Relaxed structures: Fm-3m BaS(100) on P21/c TaON(100)

5 cells of BaS(100) on 4 of TaON(100), with [031] along [010]; the film is strained by +2.5% and −0.4% in the plane and −0.1% along its normal. The learned potential PET-MAD placed the film on the substrate, for up to three pairs of terminations. DFT then relaxed up to 6 Å on each side of the interface, with the rest of the substrate held and the rest of the film rigid, and the same atoms of each slab alone.

The interface (30 Ba, 64 N, 64 O, 30 S and 64 Ta atoms), relaxed in r2SCAN+rVV10:
252
Lattice="10.0627 0 0 0 10.3478 0 0 0 51.2" pbc="T T F"
O 1.169 0.209 6.893
O 6.2 0.209 6.893
O 1.349 2.797 6.893
O 6.38 2.797 6.893
O 1.169 5.383 6.893
O 6.2 5.383 6.893
O 1.349 7.971 6.893
O 6.38 7.971 6.893
Ta 2.158 1.402 8.035
Ta 7.189 1.402 8.035
Ta 0.357 3.987 8.038
Ta 5.389 3.987 8.038
Ta 2.158 6.575 8.035
Ta 7.189 6.575 8.035
Ta 0.357 9.161 8.038
Ta 5.389 9.161 8.038
N 3.767 0.172 8.626
N 8.798 0.172 8.626
N 3.779 2.757 8.628
N 8.811 2.757 8.628
N 3.767 5.346 8.626
N 8.798 5.346 8.626
N 3.779 7.931 8.628
N 8.811 7.931 8.628
N 1.295 0.059 9.38
N 6.326 0.059 9.38
N 1.22 2.645 9.381
N 6.251 2.645 9.381
N 1.295 5.233 9.38
N 6.326 5.233 9.38
N 1.22 7.819 9.381
N 6.251 7.819 9.381
Ta 4.754 1.399 9.995
Ta 9.785 1.399 9.995
Ta 2.793 3.986 9.993
Ta 7.824 3.986 9.993
Ta 4.754 6.573 9.995
Ta 9.785 6.573 9.995
Ta 2.793 9.16 9.993
Ta 7.824 9.16 9.993
O 3.395 2.288 11.121
O 8.427 2.288 11.121
O 4.152 4.875 11.12
O 9.183 4.875 11.12
O 3.395 7.462 11.121
O 8.427 7.462 11.121
O 4.152 10.049 11.12
O 9.183 10.049 11.12
O 0.857 1.373 11.774
O 5.889 1.373 11.774
O 1.659 3.96 11.772
O 6.691 3.96 11.772
O 0.857 6.547 11.774
O 5.889 6.547 11.774
O 1.659 9.134 11.772
O 6.691 9.134 11.772
Ta 2.291 2.242 12.877
Ta 7.322 2.242 12.877
Ta 0.225 4.829 12.877
Ta 5.256 4.829 12.877
Ta 2.291 7.416 12.877
Ta 7.322 7.416 12.877
Ta 0.225 10.003 12.877
Ta 5.256 10.003 12.877
N 3.742 0.995 13.609
N 8.773 0.995 13.609
N 3.805 3.582 13.609
N 8.837 3.582 13.609
N 3.742 6.169 13.609
N 8.773 6.169 13.609
N 3.805 8.756 13.609
N 8.837 8.756 13.609
N 1.29 0.886 14.168
N 6.321 0.886 14.168
N 1.226 3.473 14.168
N 6.257 3.473 14.168
N 1.29 6.06 14.168
N 6.321 6.06 14.168
N 1.226 8.647 14.168
N 6.257 8.647 14.168
Ta 4.807 2.226 14.899
Ta 9.838 2.226 14.899
Ta 2.74 4.813 14.899
Ta 7.772 4.813 14.899
Ta 4.807 7.4 14.899
Ta 9.838 7.4 14.899
Ta 2.74 9.987 14.899
Ta 7.772 9.987 14.899
O 4.168 0.496 16.023
O 9.199 0.496 16.023
O 3.379 3.083 16.023
O 8.411 3.083 16.023
O 4.168 5.67 16.023
O 9.199 5.67 16.023
O 3.379 8.257 16.023
O 8.411 8.257 16.023
O 0.864 2.208 16.641
O 5.895 2.208 16.641
O 1.652 4.795 16.641
O 6.683 4.795 16.641
O 0.864 7.382 16.641
O 5.895 7.382 16.641
O 1.652 9.969 16.641
O 6.683 9.969 16.641
Ta 0.225 0.478 17.765
Ta 5.256 0.478 17.765
Ta 2.291 3.065 17.765
Ta 7.322 3.065 17.765
Ta 0.225 5.652 17.765
Ta 5.256 5.652 17.765
Ta 2.291 8.239 17.765
Ta 7.322 8.239 17.765
N 3.742 1.818 18.497
N 8.773 1.818 18.497
N 3.805 4.405 18.497
N 8.837 4.405 18.497
N 3.742 6.992 18.497
N 8.773 6.992 18.497
N 3.805 9.579 18.497
N 8.837 9.579 18.497
N 1.29 1.709 19.056
N 6.321 1.709 19.056
N 1.226 4.296 19.056
N 6.257 4.296 19.056
N 1.29 6.883 19.056
N 6.321 6.883 19.056
N 1.226 9.47 19.056
N 6.257 9.47 19.056
Ta 2.74 0.463 19.787
Ta 7.772 0.463 19.787
Ta 4.807 3.049 19.787
Ta 9.838 3.049 19.787
Ta 2.74 5.636 19.787
Ta 7.772 5.636 19.787
Ta 4.807 8.223 19.787
Ta 9.838 8.223 19.787
O 4.19 1.299 20.894
O 9.194 1.338 20.918
O 3.381 3.895 20.892
O 8.427 3.929 20.91
O 4.186 6.482 20.894
O 9.2 6.512 20.905
O 3.361 9.066 20.91
O 8.402 9.095 20.909
O 6.682 0.435 21.533
O 0.876 3.008 21.53
O 1.638 5.608 21.503
O 6.692 5.627 21.529
O 0.867 8.207 21.545
O 1.639 0.434 21.574
O 5.937 3.016 21.55
O 5.892 8.205 21.552
Ta 5.303 1.289 22.648
Ta 2.25 3.876 22.631
Ta 5.259 6.478 22.641
Ta 0.277 1.334 22.7
Ta 7.352 3.906 22.653
Ta 0.268 6.497 22.655
Ta 2.22 9.052 22.698
Ta 7.27 9.094 22.665
N 3.774 2.609 23.24
N 3.792 0.026 23.292
N 8.851 0.083 23.324
N 8.835 2.703 23.34
N 3.77 5.213 23.28
N 8.87 5.272 23.347
N 3.683 7.761 23.319
N 8.742 7.861 23.311
N 1.256 5.133 23.9
N 6.277 5.153 23.929
N 1.338 2.561 24.034
N 6.341 2.565 24.034
N 6.241 7.735 24.032
N 6.25 10.329 24.009
N 1.214 7.717 24.056
N 1.236 10.315 24.108
Ta 4.757 3.896 24.519
Ta 2.907 1.35 24.622
Ta 7.931 1.4 24.626
Ta 7.809 6.522 24.582
Ta 4.644 9.043 24.613
Ta 2.803 6.379 24.706
Ta 9.671 9.099 24.696
Ta 9.787 4.054 24.825
O 3.887 2.605 25.744
O 9.138 2.395 25.794
O 8.385 5.014 25.767
O 4.086 5.215 25.757
O 8.843 7.603 25.798
O 3.603 7.775 25.802
O 8.47 10.216 25.776
O 3.779 10.31 25.801
S 1.244 4.963 26.762
Ba 2.939 8.778 28.142
Ba 0.502 2.093 28.202
Ba 4.641 4.19 28.224
Ba 8.738 6.315 28.177
Ba 6.827 0.098 28.276
S 5.843 7.435 28.253
S 9.99 9.379 28.351
S 7.52 3.16 28.452
S 3.6 1.326 28.612
S 0.68 2.288 31.436
S 8.821 6.335 31.443
Ba 5.773 7.382 31.41
S 2.756 8.354 31.441
Ba 9.822 9.44 31.437
S 6.79 0.11 31.453
Ba 3.732 1.191 31.539
Ba 7.713 3.249 31.475
S 4.667 4.34 31.465
Ba 1.713 5.327 31.598
Ba 6.755 0.147 34.662
S 3.736 1.181 34.662
Ba 0.718 2.216 34.662
S 7.762 3.251 34.662
Ba 4.743 4.286 34.662
S 1.724 5.321 34.662
Ba 8.768 6.355 34.662
S 5.749 7.39 34.662
Ba 2.73 8.425 34.662
S 9.774 9.46 34.662
S 6.755 0.147 37.852
Ba 3.736 1.181 37.852
S 0.718 2.216 37.852
Ba 7.762 3.251 37.852
S 4.743 4.286 37.852
Ba 1.724 5.321 37.852
S 8.768 6.355 37.852
Ba 5.749 7.39 37.852
S 2.73 8.425 37.852
Ba 9.774 9.46 37.852
Ba 6.759 0.147 41.049
Ba 0.722 2.216 41.049
Ba 4.747 4.286 41.049
Ba 8.772 6.356 41.049
Ba 2.734 8.425 41.049
S 3.738 1.18 41.057
S 7.763 3.249 41.057
S 1.725 5.319 41.057
S 5.75 7.388 41.057
S 9.775 9.458 41.057
S 6.758 0.139 44.173
Ba 3.739 1.173 44.171
S 0.72 2.209 44.173
Ba 7.764 3.242 44.171
S 4.745 4.279 44.173
Ba 1.726 5.312 44.171
S 8.77 6.348 44.173
Ba 5.751 7.381 44.171
S 2.733 8.418 44.173
Ba 9.776 9.451 44.171

The strained slab of Fm-3m BaS(100) alone (30 Ba and 30 S atoms), relaxed in r2SCAN+rVV10:
60
Lattice="10.0627 0 0 0 10.3478 0 0 0 30.24" pbc="T T F"
Ba 6.788 0.159 7.202
S 3.77 1.196 7.201
Ba 0.748 2.227 7.202
S 7.797 3.267 7.204
Ba 4.774 4.294 7.203
S 1.758 5.337 7.206
Ba 8.801 6.367 7.204
S 5.782 7.404 7.206
Ba 2.765 8.44 7.204
S 9.806 9.475 7.205
S 6.785 0.167 10.322
Ba 3.767 1.199 10.329
S 0.748 2.236 10.322
Ba 7.793 3.27 10.328
S 4.773 4.304 10.322
Ba 1.755 5.339 10.326
S 8.799 6.375 10.323
Ba 5.78 7.407 10.325
S 2.76 8.446 10.322
Ba 9.803 9.478 10.329
Ba 6.785 0.168 13.528
S 3.767 1.202 13.528
Ba 0.748 2.237 13.528
S 7.792 3.272 13.528
Ba 4.773 4.307 13.528
S 1.754 5.342 13.528
Ba 8.798 6.376 13.528
S 5.779 7.411 13.528
Ba 2.76 8.446 13.528
S 9.804 9.481 13.528
S 6.785 0.168 16.718
Ba 3.767 1.202 16.718
S 0.748 2.237 16.718
Ba 7.792 3.272 16.718
S 4.773 4.307 16.718
Ba 1.754 5.342 16.718
S 8.798 6.376 16.718
Ba 5.779 7.411 16.718
S 2.76 8.446 16.718
Ba 9.804 9.481 16.718
Ba 6.789 0.168 19.916
S 3.768 1.201 19.923
Ba 0.752 2.238 19.916
S 7.793 3.27 19.923
Ba 4.777 4.307 19.916
S 1.755 5.34 19.923
Ba 8.802 6.377 19.916
S 5.78 7.409 19.923
Ba 2.764 8.446 19.916
S 9.806 9.479 19.923
S 6.788 0.161 23.04
Ba 3.769 1.194 23.037
S 0.75 2.23 23.04
Ba 7.794 3.263 23.037
S 4.776 4.3 23.04
Ba 1.756 5.333 23.037
S 8.801 6.369 23.04
Ba 5.781 7.402 23.037
S 2.763 8.439 23.04
Ba 9.806 9.472 23.037
